Relaxed surfaces of ScSnSe3 (P-31m)

Miller indices refer to the conventional cell with roughly a = 6.8 Å, c = 6.8 Å. A slab's termination, or an adsorbate's site, needn't be the most stable one. Unless it was free, the lattice is the bulk crystal's, which may come from another functional.

A (0001) slab (4 Sc, 12 Se and 4 Sn atoms), relaxed in r2SCAN+rVV10:
20
Lattice="6.7675 0 0 -3.3838 5.8608 0 0 0 25.201" pbc="T T F"
Se 4.24 0 7.432
Se 1.264 2.189 7.432
Se -2.12 3.672 7.432
Sn 0 0 7.821
Sc 3.384 1.954 9.178
Sc 0 3.907 9.178
Sn 0 0 10.495
Se 2.518 0 10.92
Se -1.259 2.181 10.92
Se 2.125 3.68 10.92
Se 4.249 0 14.281
Se 1.259 2.181 14.281
Se -2.125 3.68 14.281
Sn 0 0 14.706
Sc 3.384 1.954 16.023
Sc 0 3.907 16.023
Sn 0 0 17.38
Se 2.528 0 17.769
Se -1.264 2.189 17.769
Se 2.12 3.672 17.769
